Relaxed point defects in Sc3Ge4 (Cmcm)

Each is one defect in a periodic cell, named by the atoms that it adds and removes. Nearby atoms may have rearranged, and its site needn't be the most stable one. Unless it was free, the lattice is the bulk crystal's, which may come from another functional.

One interstitial Ne atom (Ge40NeSc30), relaxed in r2SCAN with the lattice free:
71
Lattice="0 10.1506 0.0042 -9.6423 -5.0753 -0.0021 0 0.0056 13.7429" pbc="T T T"
Ge -9.629 -4.993 0.111
Ge -1.942 5.157 0.115
Sc -5.785 -1.747 1.219
Sc -7.706 3.375 1.321
Sc -3.865 3.375 1.321
Sc -0.011 3.366 1.289
Sc -1.918 8.441 1.291
Ge -7.644 -3.86 1.458
Ge -5.785 1.23 1.477
Ge -9.617 1.269 1.463
Ge -1.954 1.269 1.463
Ge -3.927 6.291 1.463
Ge -7.833 -2.247 3.382
Sc -7.845 0.617 3.434
Sc -3.726 0.617 3.434
Sc -0.013 0.553 3.356
Ge -9.636 2.921 3.438
Ge -5.785 2.923 3.396
Ge -1.935 2.921 3.438
Sc -1.915 5.628 3.358
Ge -3.738 7.904 3.386
Sc -5.785 5.668 3.477
Ne -5.785 -0.548 3.838
Ge -7.845 -3.838 5.369
Ge -1.812 1.262 5.382
Ge -3.726 6.313 5.373
Ge -0.116 6.337 5.384
Ge -5.785 1.545 5.482
Sc -0.004 3.421 5.542
Sc -1.924 8.497 5.544
Sc -7.767 3.429 5.559
Sc -3.804 3.429 5.559
Sc -5.785 -1.925 5.764
Ge -5.785 5.281 6.618
Ge -7.687 0.135 6.663
Ge -3.884 0.135 6.663
Ge -1.919 4.849 7.129
Ge -0.01 9.925 7.132
Sc -7.713 -3.458 8.226
Sc -9.635 1.662 8.193
Sc -1.935 1.662 8.193
Sc -3.858 6.692 8.23
Sc -5.785 1.63 8.259
Ge -9.547 -1.308 8.361
Ge -5.785 -1.287 8.407
Ge -7.608 3.785 8.377
Ge -3.963 3.785 8.377
Ge -2.023 8.842 8.365
Ge -5.785 -2.977 10.287
Sc -7.718 -0.612 10.328
Sc -3.853 -0.612 10.328
Ge -7.731 2.113 10.298
Ge -3.84 2.113 10.298
Ge -0.006 2.115 10.304
Sc -1.925 4.462 10.262
Ge -1.923 7.19 10.306
Sc -0.004 9.537 10.264
Sc -5.785 4.461 10.378
Ge -5.785 -1.326 12.216
Ge -7.79 3.761 12.246
Ge -3.78 3.761 12.246
Ge -0.052 3.768 12.228
Ge -1.877 8.843 12.23
Sc -7.724 -3.438 12.38
Sc -1.92 1.62 12.392
Sc -5.785 1.651 12.4
Sc -3.847 6.712 12.384
Sc -0.009 6.695 12.395
Ge -5.785 4.877 13.542
Ge -7.721 -0.101 13.646
Ge -3.85 -0.101 13.646
